Relaxed point defects in Zn3As2 (P42/nmc)

Each is one defect in a periodic cell, named by the atoms that it adds and removes. Nearby atoms may have rearranged, and its site needn't be the most stable one. Unless it was free, the lattice is the bulk crystal's, which may come from another functional.

One As vacancy (As31Zn48, charge -3), relaxed in r2SCAN+rVV10:
79
Lattice="-8.2802 -8.2802 0 8.2802 -8.2802 0 0 -8.2802 11.6682" pbc="T T T"
As -2.037 -14.466 0.037
As -2.054 -10.314 0.03
As 2.036 -10.298 0.042
As 1.968 -14.486 0.112
As -2.06 -6.229 0.073
As 2.033 -6.244 0.097
As 1.98 -2.047 0.067
Zn -4.152 -10.057 1.305
Zn 4.15 -9.981 1.275
Zn 4.153 -6.572 1.32
Zn -4.165 -6.484 1.352
Zn -0.054 -1.3 1.388
Zn -0.045 -15.222 1.461
Zn -0.004 -10.176 1.461
Zn -0.019 -6.363 1.517
Zn -1.995 -12.446 1.709
Zn 2.073 -12.38 1.732
Zn 2.063 -4.088 1.732
Zn -1.987 -4.032 1.697
As -4.1 -12.414 2.89
As 4.19 -12.403 2.885
As 0.034 -12.337 2.999
As -4.506 -8.296 3.006
As -0.022 -8.291 3.031
As 4.567 -8.299 3.045
As 0.032 -4.172 2.996
Zn -1.17 -16.595 3.233
Zn 1.292 -16.59 3.475
Zn -2.219 -8.332 4.201
Zn 2.187 -8.313 4.191
Zn -0.015 -18.592 4.345
Zn -0.008 -14.521 4.252
Zn -4.066 -14.325 4.432
Zn 4.079 -14.297 4.438
Zn -4.218 -10.577 4.498
Zn 4.195 -10.542 4.484
Zn -0.005 -5.981 4.59
Zn -0.013 -10.602 4.668
As 2.039 -18.663 5.839
As -6.139 -14.515 5.83
As -2.032 -14.49 5.784
As 2.042 -14.465 5.776
As 6.229 -10.37 5.838
As 6.151 -14.495 5.859
As -2.143 -10.349 5.922
As 2.136 -10.326 5.889
Zn -2.395 -16.554 7.013
Zn 2.411 -16.547 6.996
Zn 2.341 -12.485 7.126
Zn -5.939 -12.399 7.135
Zn -2.362 -12.514 7.152
Zn 5.918 -12.384 7.157
Zn -2.357 -8.255 7.206
Zn 2.366 -8.259 7.2
Zn 0.013 -14.498 7.419
Zn 0.001 -18.653 7.471
Zn -0.001 -10.358 7.523
Zn 0.004 -6.212 7.455
As 0.001 -20.714 8.736
As -0.002 -16.562 8.685
As 0.009 -12.448 8.733
As 0.023 -8.27 8.73
As -4.18 -12.489 8.844
As 4.098 -12.413 8.845
As -4.106 -16.56 8.865
As 4.094 -16.553 8.85
Zn 4.157 -18.667 10.04
Zn -4.16 -18.637 10.105
Zn 4.166 -14.473 10.115
Zn -4.174 -14.511 10.164
Zn -1.872 -20.685 10.34
Zn -6.4 -16.534 10.34
Zn -1.763 -16.537 10.349
Zn 1.785 -16.525 10.326
Zn 6.443 -16.527 10.312
Zn -1.863 -12.449 10.335
Zn 1.808 -20.691 10.407
Zn 1.809 -12.434 10.417
As -2.046 -10.353 11.641

One As vacancy (As31Zn48, charge +1), relaxed in r2SCAN+rVV10:
79
Lattice="-8.2802 -8.2802 0 8.2802 -8.2802 0 0 -8.2802 11.6682" pbc="T T T"
As 2.076 -10.3 0.031
As 6.24 -10.278 0.032
As -2.073 -6.206 0.003
As 2.072 -6.194 0.04
As -1.977 -14.535 0.104
As 1.973 -14.523 0.14
As -6.266 -10.272 0.083
Zn -0.017 -9.917 1.239
Zn -4.147 -10.037 1.323
Zn 4.163 -10.013 1.326
Zn -0.011 -6.595 1.289
Zn -4.14 -6.48 1.338
Zn 4.167 -6.505 1.335
Zn -0.02 -1.907 1.48
Zn -0.015 -14.893 1.644
Zn -2.054 -12.364 1.622
Zn -2.058 -4.163 1.635
Zn 2.087 -12.357 1.701
Zn 2.111 -4.165 1.688
As -4.095 -12.383 2.883
As 0 -12.445 2.88
As 4.175 -12.391 2.876
As 0.014 -4.125 2.884
As -4.449 -8.264 3.015
As 4.435 -8.262 3.031
As 0.002 -8.293 3.063
Zn 1.389 -16.563 3.658
Zn -1.477 -16.55 3.911
Zn -2.191 -8.321 4.228
Zn 2.221 -8.335 4.192
Zn -0.013 -18.763 4.414
Zn -0.026 -14.354 4.429
Zn 4.116 -14.255 4.436
Zn -4.125 -14.248 4.447
Zn 4.167 -10.576 4.492
Zn -4.16 -10.546 4.475
Zn -0.031 -5.956 4.54
Zn -0.036 -10.723 4.625
As 2.051 -14.552 5.731
As -2.046 -18.582 5.802
As -2.075 -14.565 5.795
As 6.169 -14.479 5.843
As 2.095 -10.426 5.833
As -6.24 -10.342 5.76
As 2.086 -6.203 5.78
As -2.118 -10.37 5.898
Zn 2.386 -16.575 7.039
Zn -5.996 -12.408 7.137
Zn 2.296 -8.292 7.116
Zn -2.357 -16.576 7.154
Zn -2.283 -12.487 7.199
Zn 2.298 -12.522 7.18
Zn 6.027 -12.4 7.193
Zn -2.289 -8.265 7.214
Zn 0.045 -14.412 7.425
Zn 0.03 -6.17 7.437
Zn 0.059 -18.571 7.492
Zn 0.037 -10.272 7.475
As 0.01 -20.666 8.722
As 0.02 -16.477 8.692
As 0.008 -12.343 8.721
As 0.021 -8.206 8.71
As -4.188 -16.614 8.815
As 4.111 -16.595 8.809
As -4.174 -12.529 8.804
As 4.147 -12.474 8.811
Zn -4.167 -18.682 10.039
Zn 4.103 -18.694 9.993
Zn -4.246 -14.563 10.106
Zn 4.196 -14.534 10.108
Zn -1.842 -16.518 10.234
Zn 1.854 -16.517 10.285
Zn 6.453 -16.539 10.297
Zn -1.776 -20.721 10.419
Zn 1.766 -20.706 10.446
Zn -6.469 -16.533 10.363
Zn -1.817 -12.376 10.376
Zn 1.813 -12.366 10.402
As -2.083 -18.581 11.652

One As vacancy (As31Zn48, charge -1), relaxed in r2SCAN+rVV10:
79
Lattice="-8.2802 -8.2802 0 8.2802 -8.2802 0 0 -8.2802 11.6682" pbc="T T T"
As -2.029 -10.311 0.012
As -2.065 -6.21 0.043
As 2.046 -6.22 0.018
As -1.986 -14.49 0.101
As 1.946 -14.526 0.128
As -1.951 -2.032 0.079
As 1.984 -2.044 0.069
Zn -4.141 -10.057 1.271
Zn 4.18 -10.05 1.26
Zn -4.168 -6.485 1.329
Zn 4.146 -6.547 1.271
Zn 0.033 -10.098 1.396
Zn -0.008 -6.423 1.435
Zn -0.045 -14.731 1.71
Zn -2.051 -12.337 1.71
Zn 2.068 -12.33 1.709
Zn 2.068 -4.162 1.702
Zn -2.051 -4.129 1.708
Zn 0.016 -1.845 1.685
As -4.132 -12.406 2.904
As 4.148 -12.426 2.909
As 0.01 -12.309 2.977
As -4.526 -8.299 2.97
As -0.018 -8.281 3.025
As 4.464 -8.299 2.983
As 0.01 -4.236 2.975
Zn 1.235 -16.614 3.137
Zn -1.333 -16.512 3.428
Zn -2.215 -8.328 4.213
Zn 2.18 -8.297 4.211
Zn 0.004 -18.662 4.307
Zn 0.019 -14.439 4.338
Zn 4.083 -14.358 4.418
Zn -4.093 -14.334 4.411
Zn 4.176 -10.558 4.491
Zn -4.216 -10.541 4.477
Zn 0.003 -6.021 4.633
Zn -0.02 -10.598 4.696
As -2.031 -18.57 5.775
As 2.01 -18.589 5.788
As -2.049 -14.543 5.762
As 2.045 -14.477 5.777
As -6.134 -14.47 5.857
As 6.141 -14.499 5.855
As -2.159 -10.342 5.912
As 2.131 -10.323 5.893
Zn 2.39 -16.537 7.035
Zn -2.383 -16.556 7.08
Zn -2.308 -12.526 7.125
Zn 2.33 -12.485 7.147
Zn -5.962 -12.325 7.148
Zn 5.99 -12.349 7.092
Zn -2.328 -8.257 7.229
Zn 2.343 -8.242 7.205
Zn 0.016 -14.528 7.442
Zn 0.017 -18.671 7.483
Zn 0 -10.373 7.521
Zn 0.017 -6.256 7.462
As -0.005 -20.756 8.72
As -0.004 -16.59 8.696
As -0.008 -12.462 8.721
As 0.003 -8.304 8.728
As -4.141 -12.49 8.811
As 4.161 -12.371 8.797
As -4.137 -16.553 8.878
As 4.115 -16.551 8.86
Zn 4.181 -18.672 10.029
Zn -4.141 -18.632 10.089
Zn -4.179 -14.494 10.145
Zn 4.171 -14.442 10.073
Zn -1.804 -16.516 10.305
Zn 1.817 -16.543 10.295
Zn -1.808 -20.706 10.388
Zn 1.794 -20.745 10.395
Zn -6.48 -16.547 10.391
Zn 6.481 -16.528 10.369
Zn -1.807 -12.391 10.389
Zn 1.82 -12.391 10.367
As 2.071 -18.619 11.662

One As vacancy (As31Zn48, charge -2, atomic moments summing to 0.6 μB), loosely relaxed in r2SCAN+rVV10:
79
Lattice="-8.2802 -8.2802 0 8.2802 -8.2802 0 0 -8.2802 11.6682" pbc="T T T"
As -2.082 -10.304 0.001
As -2.067 -6.207 0.042
As 1.999 -14.487 0.113
As 2.026 -10.304 0.081
As 2.057 -6.246 0.122
As 1.962 -2.064 0.096
Zn -0.058 -15.291 1.275
Zn -4.17 -10.055 1.31
Zn 4.16 -9.969 1.26
Zn 4.193 -6.529 1.337
Zn -0.072 -1.272 1.297
Zn -0.054 -10.149 1.441
Zn -4.147 -6.459 1.357
Zn -0.027 -6.412 1.439
Zn -2.06 -12.416 1.696
Zn -2.057 -4.026 1.659
Zn 2.039 -12.371 1.766
Zn 2.031 -4.108 1.768
As -4.133 -12.417 2.916
As 4.158 -12.406 2.897
As -0.026 -12.409 2.974
As -4.426 -8.289 3.016
As 0.053 -8.287 3.028
As 4.637 -8.303 3.03
As -0.041 -4.137 2.968
Zn -1.079 -16.514 3.188
Zn 1.418 -16.518 3.692
Zn 2.279 -8.295 4.149
Zn -2.117 -8.29 4.209
Zn -0.005 -18.622 4.402
Zn -0.038 -14.463 4.424
Zn -4.058 -14.358 4.434
Zn 4.109 -14.297 4.449
Zn -4.156 -10.554 4.508
Zn 4.222 -10.517 4.462
Zn -0.015 -10.651 4.649
Zn -0.071 -5.918 4.618
As 2.065 -14.462 5.782
As -6.212 -10.362 5.81
As 2.124 -10.326 5.835
As 2.102 -6.229 5.798
As -2.045 -18.636 5.853
As -2.069 -14.498 5.856
As 6.135 -14.504 5.918
As -2.11 -10.354 5.921
Zn 2.424 -16.546 6.995
Zn -2.399 -16.573 7.08
Zn -5.929 -12.406 7.095
Zn 2.393 -12.432 7.083
Zn -2.358 -12.481 7.184
Zn 5.942 -12.354 7.205
Zn -2.339 -8.293 7.245
Zn 2.321 -8.264 7.175
Zn 0.035 -18.685 7.468
Zn 0.049 -14.531 7.458
Zn 0.035 -10.38 7.532
Zn 0.015 -6.271 7.471
As 0.044 -20.754 8.727
As 0.012 -16.598 8.7
As 0.043 -12.474 8.726
As -4.151 -16.583 8.85
As 4.055 -16.583 8.838
As -4.19 -12.475 8.84
As 4.079 -12.423 8.848
As 0.007 -8.311 8.76
Zn 4.117 -18.671 10.064
Zn -4.255 -18.645 10.114
Zn -4.219 -14.527 10.117
Zn 4.122 -14.497 10.082
Zn -1.864 -20.642 10.286
Zn -1.765 -16.517 10.336
Zn 6.367 -16.526 10.282
Zn -1.861 -12.458 10.274
Zn 1.822 -20.684 10.42
Zn -6.421 -16.548 10.357
Zn 1.761 -16.535 10.369
Zn 1.791 -12.461 10.439
As -2.06 -22.707 11.635
As -2.053 -10.364 11.604

One Zn vacancy (As32Zn47, charge -2), relaxed in r2SCAN+rVV10:
79
Lattice="-8.2802 -8.2802 0 8.2802 -8.2802 0 0 -8.2802 11.6682" pbc="T T T"
As -2.034 -10.438 0.001
As 2.072 -10.437 0.034
As -6.21 -6.262 0.014
As -2.07 -2.185 0.017
As 2.093 -2.199 0.052
Zn 4.188 -6.65 1.116
Zn -4.055 -6.631 1.145
Zn -0.01 -1.521 1.158
Zn 0.037 -6.269 1.323
Zn -4.06 -10.328 1.381
Zn 4.123 -10.334 1.392
Zn 0.003 -10.087 1.37
Zn -2.188 -4.311 1.732
Zn 1.908 -4.247 1.733
Zn 1.844 -12.884 1.825
Zn -2.154 -12.825 1.774
As 0.15 -16.348 2.839
As -4.269 -12.54 2.931
As 3.984 -12.549 2.932
As -0.152 -12.252 2.937
As -3.977 -8.339 2.889
As 4.274 -8.341 2.884
As 0.142 -8.139 2.875
As -0.145 -3.995 2.97
Zn 2.197 -16.61 4.078
Zn -1.915 -16.537 4.079
Zn -1.903 -8.22 4.134
Zn 2.19 -8.211 4.125
Zn 0.001 -18.479 4.362
Zn -0.058 -14.226 4.395
Zn -4.166 -14.394 4.54
Zn 4.127 -14.43 4.523
Zn -4.136 -10.705 4.524
Zn 4.128 -10.73 4.537
Zn -0.033 -10.455 4.536
Zn -0.059 -5.804 4.568
As -2.119 -18.492 5.835
As 2.092 -18.528 5.836
As 2 -14.411 5.807
As 2.082 -10.205 5.832
As -6.265 -14.413 5.872
As -2.082 -14.444 5.856
As 6.177 -14.438 5.908
As -2.13 -10.189 5.865
Zn 2.359 -12.364 7.103
Zn -2.409 -16.485 7.232
Zn 2.326 -16.478 7.166
Zn -5.892 -12.355 7.152
Zn -2.242 -12.359 7.15
Zn 6.02 -12.325 7.163
Zn 2.305 -8.198 7.226
Zn -0.007 -18.848 7.343
Zn -2.38 -8.196 7.276
Zn 0.015 -10.578 7.411
Zn 0.011 -14.793 7.465
Zn 0.004 -6.507 7.53
As 0.055 -20.928 8.634
As 0.053 -12.675 8.642
As -0.039 -16.856 8.726
As 4.152 -12.085 8.743
As -4.067 -12.089 8.76
As -0.042 -8.584 8.773
As -4.198 -16.225 8.883
As 4.068 -16.206 8.871
Zn -4.154 -18.346 10.077
Zn 4.085 -18.338 10.062
Zn -4.293 -14.122 10.085
Zn 4.34 -14.12 10.085
Zn -1.737 -20.726 10.316
Zn -1.889 -16.64 10.333
Zn -1.804 -12.453 10.25
Zn 1.899 -12.469 10.268
Zn 1.783 -20.734 10.387
Zn 1.772 -16.649 10.375
Zn 6.369 -16.635 10.362
Zn -6.558 -16.624 10.457
As -1.949 -22.8 11.621
As -1.973 -14.507 11.59
As 2.08 -14.531 11.613

One interstitial As atom (As33Zn48, charge +1), relaxed in r2SCAN+rVV10:
81
Lattice="-8.2802 -8.2802 0 8.2802 -8.2802 0 0 -8.2802 11.6682" pbc="T T T"
As 1.937 -10.452 0.023
As 2.104 -6.267 0.072
As 1.976 -2.194 0.06
As 2.122 -14.532 0.156
As -2.074 -14.137 0.217
Zn -0.126 -1.35 1.073
Zn 4.108 -10.187 1.219
Zn -4.134 -10.136 1.202
Zn -0.148 -9.91 1.264
Zn -4.028 -6.559 1.35
Zn 4.129 -6.51 1.436
Zn 0.048 -6.217 1.42
Zn 0.089 -14.338 1.633
Zn -1.935 -4.206 1.628
Zn 2.159 -12.266 1.821
Zn -1.945 -12.09 1.825
Zn 2.115 -3.964 1.896
As -4.031 -12.524 2.938
As 4.285 -12.49 2.884
As -4.037 -8.426 2.937
As 4.253 -8.437 2.907
As 0.082 -8.178 2.928
As 0.05 -16.431 2.976
As 0.024 -4.064 3.007
As 0.11 -12.187 3.065
Zn 2.147 -16.643 4.114
Zn 2.186 -8.311 4.111
Zn -2.012 -16.54 4.217
Zn -1.973 -8.286 4.167
Zn 4.158 -14.415 4.392
Zn -0.005 -5.906 4.548
Zn 0.005 -18.739 4.555
Zn -4.075 -14.331 4.559
Zn -0.01 -14.109 4.573
Zn -4.065 -10.771 4.599
Zn 4.292 -10.792 4.576
Zn 0.128 -10.299 4.608
As 2.108 -14.473 5.762
As 6.178 -14.378 5.847
As -6.133 -10.32 5.832
As 2.095 -6.231 5.796
As -2.038 -18.523 5.945
As -2.036 -14.428 5.911
As -2.025 -10.282 5.881
As 2.262 -10.298 5.884
Zn 2.331 -16.55 7.121
Zn -5.883 -12.486 7.089
Zn 2.458 -12.479 7.089
Zn -2.416 -8.174 7.059
Zn 5.994 -12.354 7.25
Zn 2.489 -8.238 7.171
Zn -2.266 -16.475 7.311
Zn -2.227 -12.378 7.264
Zn 0.157 -10.776 7.332
Zn 0.121 -18.98 7.411
Zn 0.115 -14.875 7.419
Zn -0.042 -6.582 7.385
As 0.071 -21.082 8.634
As 0.076 -12.807 8.645
As 0.197 -8.678 8.56
As 0.075 -16.934 8.692
As 4.064 -16.272 8.811
As -4.161 -12.205 8.78
As 4.117 -12.178 8.834
As -4.109 -16.29 8.892
Zn -2.157 -9.179 9.399
Zn -4.411 -18.372 10.012
Zn 3.729 -18.435 9.965
Zn -1.829 -20.661 10.133
Zn -4.264 -14.237 10.107
Zn 4.152 -14.232 10.139
Zn -1.826 -16.577 10.241
Zn -1.856 -12.635 10.172
Zn 1.713 -20.821 10.414
Zn 1.756 -12.518 10.392
Zn 1.586 -16.543 10.533
Zn -6.885 -16.544 10.697
As 7.159 -16.215 11.118
As -2.077 -18.673 11.539
As -2.13 -10.588 11.573
As -1.994 -14.583 11.656

One interstitial As atom (As33Zn48, charge +3), relaxed in r2SCAN+rVV10:
81
Lattice="-8.2802 -8.2802 0 8.2802 -8.2802 0 0 -8.2802 11.6682" pbc="T T T"
As 2.126 -14.448 0.049
As 1.936 -10.189 0.111
As 2.113 -6.182 0.107
As 1.918 -2.054 0.147
Zn -3.815 -6.834 0.963
Zn -0.107 -14.793 1.2
Zn 4.153 -9.861 1.188
Zn -0.284 -9.798 1.153
Zn -4.199 -10.159 1.308
Zn 4.222 -6.504 1.347
Zn 0.036 -6.472 1.358
Zn -2.071 -4.333 1.405
Zn -0.221 -1.818 1.376
Zn -1.977 -12.464 1.485
Zn 2.085 -4.102 1.788
Zn 2.066 -11.63 2.084
As 2.501 -14.412 2.655
As -4.007 -12.451 2.809
As -0.082 -4.175 2.814
As -0.084 -16.523 2.937
As -0.015 -12.49 2.902
As 4.235 -12.51 2.874
As -4.138 -8.287 2.916
As -0.17 -8.268 2.993
As 4.168 -8.316 3.045
Zn 2.014 -16.951 4.053
Zn 1.984 -8.336 4.056
Zn -2.053 -16.422 4.341
Zn -2.179 -8.075 4.337
Zn -0.038 -10.58 4.443
Zn -0.056 -18.972 4.498
Zn -4.106 -14.228 4.511
Zn 4.223 -10.52 4.54
Zn -0.054 -5.911 4.514
Zn -0.116 -14.159 4.659
Zn -3.971 -11.018 4.731
Zn 4.227 -13.714 5.051
As 2.072 -14.62 5.725
As -6.151 -10.518 5.713
As 2.087 -10.479 5.714
As 2.058 -6.29 5.701
As -2.024 -18.597 5.899
As -2.003 -10.244 5.885
As -2.147 -14.398 6.01
As 6.297 -14.404 6.031
Zn 2.398 -16.705 6.998
Zn 2.358 -8.377 6.986
Zn -6.022 -12.59 7.129
Zn 2.259 -12.543 7.103
Zn -2.28 -16.534 7.24
Zn -2.268 -12.262 7.312
Zn -2.247 -8.219 7.306
Zn 6.065 -12.284 7.393
Zn 0.188 -18.739 7.469
Zn 0.09 -14.526 7.488
Zn 0.189 -10.39 7.47
Zn 0.207 -6.255 7.566
As 0.115 -16.638 8.633
As 0.063 -12.449 8.711
As 0.108 -8.34 8.727
As 0.115 -20.754 8.808
As -4.246 -16.557 8.763
As 4.048 -16.518 8.771
As -4.26 -12.345 8.788
As 4.037 -12.343 8.766
Zn -4.131 -14.464 9.901
Zn -4.464 -18.6 10.032
Zn 3.999 -18.565 10.03
Zn -1.88 -16.79 10.039
Zn 3.984 -14.419 9.959
Zn -1.937 -20.833 10.223
Zn 6.414 -16.694 10.171
Zn -1.93 -12.484 10.159
Zn 1.813 -16.399 10.34
Zn 1.837 -20.563 10.544
Zn -6.482 -16.57 10.485
Zn 1.721 -12.387 10.502
As -1.861 -14.637 11.388
As -2.207 -18.737 11.53
As 6.166 -14.635 11.53
As -2.148 -10.463 11.578

One interstitial As atom (As33Zn48, charge -1), relaxed in r2SCAN+rVV10:
81
Lattice="-8.2802 -8.2802 0 8.2802 -8.2802 0 0 -8.2802 11.6682" pbc="T T T"
As -1.944 -6.368 0.005
As 1.926 -2.087 0.007
As 2.062 -6.262 0.083
As -5.996 -6.224 0.212
As -2.336 -14.149 0.375
Zn -0.254 -0.834 0.624
Zn 4.094 -10.151 1.241
Zn -4.175 -9.985 1.152
Zn -0.076 -10.012 1.269
Zn -3.916 -6.489 1.449
Zn 0.1 -14.551 1.473
Zn 0.069 -6.298 1.48
Zn 3.927 -6.475 1.631
Zn -2.023 -4.18 1.585
Zn -1.995 -12.105 1.729
Zn 2.152 -12.258 1.787
Zn 2.047 -3.71 1.892
As 4.243 -12.534 2.917
As -4.095 -12.416 2.899
As -0.033 -4.099 2.934
As -0.045 -16.567 2.951
As 0.066 -12.289 2.959
As 4.127 -8.469 2.987
As -4.111 -8.408 3
As -0.006 -8.268 2.954
Zn 2.055 -16.685 4.133
Zn -2.096 -16.591 4.213
Zn -2.035 -8.377 4.219
Zn 2.063 -8.382 4.186
Zn -0.036 -14.304 4.386
Zn 0.035 -18.816 4.536
Zn 4.137 -14.384 4.494
Zn 0.009 -5.891 4.54
Zn -4.119 -14.147 4.591
Zn 4.343 -10.785 4.554
Zn -4.065 -10.729 4.621
Zn 0.12 -10.5 4.578
As -2.029 -14.46 5.845
As 2.036 -14.505 5.755
As 2.29 -10.392 5.816
As 2.093 -6.215 5.803
As 6.212 -14.469 5.852
As -6.134 -10.367 5.872
As -1.999 -10.368 5.901
As -1.984 -18.607 5.952
Zn 2.359 -16.559 7.127
Zn 2.357 -12.525 7.13
Zn 2.46 -8.298 7.088
Zn -2.291 -16.519 7.213
Zn -5.989 -12.498 7.209
Zn 5.945 -12.434 7.225
Zn -2.253 -8.272 7.163
Zn -2.261 -12.444 7.266
Zn 0.191 -10.829 7.293
Zn 0.115 -18.964 7.518
Zn 0.071 -14.827 7.453
Zn -0.029 -6.536 7.477
As 0.256 -8.741 8.451
As 0.104 -16.875 8.706
As 0.04 -12.776 8.712
As -0.004 -21.043 8.767
As -4.11 -16.364 8.833
As 4.131 -16.341 8.804
As -4.154 -12.269 8.802
As 4.084 -12.28 8.811
Zn -1.961 -8.939 9.736
Zn -4.416 -18.461 9.983
Zn 4.016 -18.481 10.037
Zn -4.083 -14.313 10.116
Zn -1.807 -16.569 10.194
Zn 4.171 -14.312 10.161
Zn -1.949 -20.633 10.298
Zn -1.818 -12.619 10.327
Zn 1.827 -20.846 10.406
Zn -6.631 -16.403 10.448
Zn 1.777 -12.491 10.433
Zn 1.743 -16.534 10.462
As 7.509 -15.453 10.735
As 1.977 -18.717 11.635
As -2.096 -18.567 11.559
As -2.117 -10.564 11.633

One interstitial As atom (As33Zn48, charge -3), relaxed in r2SCAN+rVV10:
81
Lattice="-8.2802 -8.2802 0 8.2802 -8.2802 0 0 -8.2802 11.6682" pbc="T T T"
As 6.255 -10.368 0.134
As -2.007 -10.302 0.153
As 6.069 -6.409 0.246
As -2.165 -6.271 0.289
Zn -0.015 -13.652 0.74
Zn 0.164 -1.129 0.988
As 1.777 -15.269 1.063
Zn -4.202 -9.885 1.213
Zn 4.054 -10.129 1.288
Zn 0.238 -10.103 1.387
Zn 3.928 -6.449 1.42
Zn 0.045 -6.327 1.407
Zn 2.016 -3.998 1.502
Zn -4.159 -6.547 1.662
Zn -1.949 -4.018 1.788
Zn -2.082 -12.232 1.897
Zn 2.049 -12.962 2.082
As -4.239 -12.435 2.857
As 4.188 -12.352 2.921
As 0.02 -8.255 2.943
As 3.981 -8.338 2.99
As 0.115 -4.166 2.97
As -0.063 -16.67 3.134
As 0 -12.238 3.107
As -4.147 -8.477 3.194
Zn -2.215 -16.9 4.115
Zn -1.995 -8.486 4.207
Zn 0.019 -14.405 4.324
Zn 1.987 -8.33 4.343
Zn 2.024 -16.871 4.371
Zn 0.032 -18.836 4.514
Zn -4.196 -14.271 4.478
Zn 4.075 -14.259 4.513
Zn 0.066 -6.015 4.534
Zn -4.293 -10.767 4.621
Zn 3.948 -10.599 4.574
Zn -0.032 -10.386 4.648
As -2.047 -14.615 5.646
As 6.149 -10.609 5.735
As -2.103 -6.333 5.724
As 2.028 -14.575 5.842
As -2.183 -10.455 5.838
As -6.152 -14.544 5.965
As 2.007 -10.428 6.034
As 2.037 -18.81 6.094
Zn -2.243 -16.725 6.917
Zn -2.225 -12.607 7.041
Zn -2.393 -8.355 7.118
Zn 2.368 -16.63 7.214
Zn 5.862 -12.611 7.15
Zn 2.47 -8.347 7.201
Zn 2.162 -12.558 7.279
Zn -0.195 -18.47 7.397
Zn -0.137 -14.402 7.436
Zn -0.113 -6.169 7.403
Zn -0.294 -10.372 7.548
Zn -6.119 -12.574 7.602
As -0.247 -20.572 8.538
As -0.133 -8.24 8.63
As -3.827 -16.59 8.708
As -0.051 -16.437 8.703
As -3.925 -12.361 8.658
As -0.089 -12.393 8.82
As 4.07 -12.433 8.768
As 4.193 -16.486 8.862
Zn -6.264 -16.707 9.832
Zn -3.611 -18.691 9.869
Zn -3.649 -14.443 9.9
Zn 4.327 -18.63 9.984
Zn 4.478 -14.382 10.066
Zn 1.906 -16.509 10.229
Zn 1.905 -12.443 10.289
Zn 6.559 -16.572 10.456
Zn -1.687 -16.489 10.508
As -5.931 -14.424 10.534
Zn -1.911 -12.473 10.486
Zn 1.168 -20.605 10.663
Zn -1.377 -20.743 10.755
As 2.098 -18.557 11.506
As 2.101 -10.291 11.491
As 1.986 -14.485 11.628

One interstitial As atom (As33Zn48, charge +2, atomic moments summing to 0.6 μB), loosely relaxed in r2SCAN+rVV10:
81
Lattice="-8.2802 -8.2802 0 8.2802 -8.2802 0 0 -8.2802 11.6682" pbc="T T T"
As 2 -10.287 0.12
As 2.071 -6.233 0.109
As 2.02 -2.138 0.168
Zn -0.189 -14.857 1.072
Zn -0.209 -9.858 1.191
Zn -4.075 -10.335 1.327
Zn 4.234 -10.082 1.257
Zn -3.615 -7.067 1.349
Zn -0.045 -6.338 1.312
Zn 4.143 -6.524 1.387
Zn -2.018 -4.281 1.38
Zn -0.12 -1.808 1.366
Zn -2.03 -12.525 1.511
Zn 2.115 -4.177 1.869
Zn 2.004 -11.765 2.083
As 2.627 -14.305 2.307
As 4.283 -12.458 2.84
As -0.08 -4.084 2.85
As -0.094 -16.46 2.894
As -4.011 -12.591 2.923
As -0.115 -8.179 2.911
As -0.131 -12.315 2.979
As 4.167 -8.382 3.001
As -4.072 -8.674 3.097
Zn 2.032 -16.512 4.017
Zn 1.993 -8.268 4.03
Zn -2.06 -16.445 4.291
Zn -2.072 -8.143 4.338
Zn -0.078 -18.763 4.452
Zn -0.17 -10.451 4.527
Zn 4.16 -10.52 4.542
Zn -0.047 -5.85 4.519
Zn -4.014 -14.386 4.563
Zn -0.085 -14.139 4.573
Zn -4 -10.866 4.627
Zn 4.253 -13.801 4.925
As 2.072 -14.506 5.741
As -6.196 -10.377 5.667
As 2.02 -10.358 5.719
As 2.078 -6.208 5.7
As -2.068 -18.568 5.882
As -2.046 -14.456 6.039
As 6.299 -14.429 6.002
As -2.094 -10.266 6.027
Zn 2.42 -16.632 6.985
Zn -5.939 -12.454 7.017
Zn 2.339 -8.319 7.016
Zn 2.234 -12.412 7.096
Zn -2.282 -16.556 7.297
Zn -2.262 -12.362 7.323
Zn 6.111 -12.305 7.337
Zn -2.307 -8.196 7.327
Zn 0.247 -18.858 7.438
Zn 0.199 -14.7 7.532
Zn 0.1 -10.547 7.511
Zn 0.284 -6.434 7.541
As 0.077 -20.92 8.718
As 0.093 -16.813 8.685
As 4.061 -12.208 8.698
As -4.262 -16.404 8.799
As 4.004 -16.373 8.816
As 0.052 -12.634 8.755
As -4.262 -12.229 8.778
As 0.106 -8.492 8.77
Zn 3.883 -14.25 9.941
Zn -4.362 -18.506 10.038
Zn 3.997 -18.456 10.039
Zn -4.238 -14.316 10.007
Zn -1.928 -16.75 10.062
Zn 6.349 -16.634 10.13
Zn -1.911 -20.839 10.185
Zn -1.993 -12.479 10.15
Zn 1.742 -20.55 10.444
Zn 1.737 -16.485 10.425
Zn -6.424 -16.653 10.481
Zn 1.733 -12.419 10.498
As -2.014 -14.648 11.441
As -2.113 -18.769 11.505
As 6.044 -14.604 11.516
As -2.065 -10.432 11.543
As 1.973 -22.721 11.601
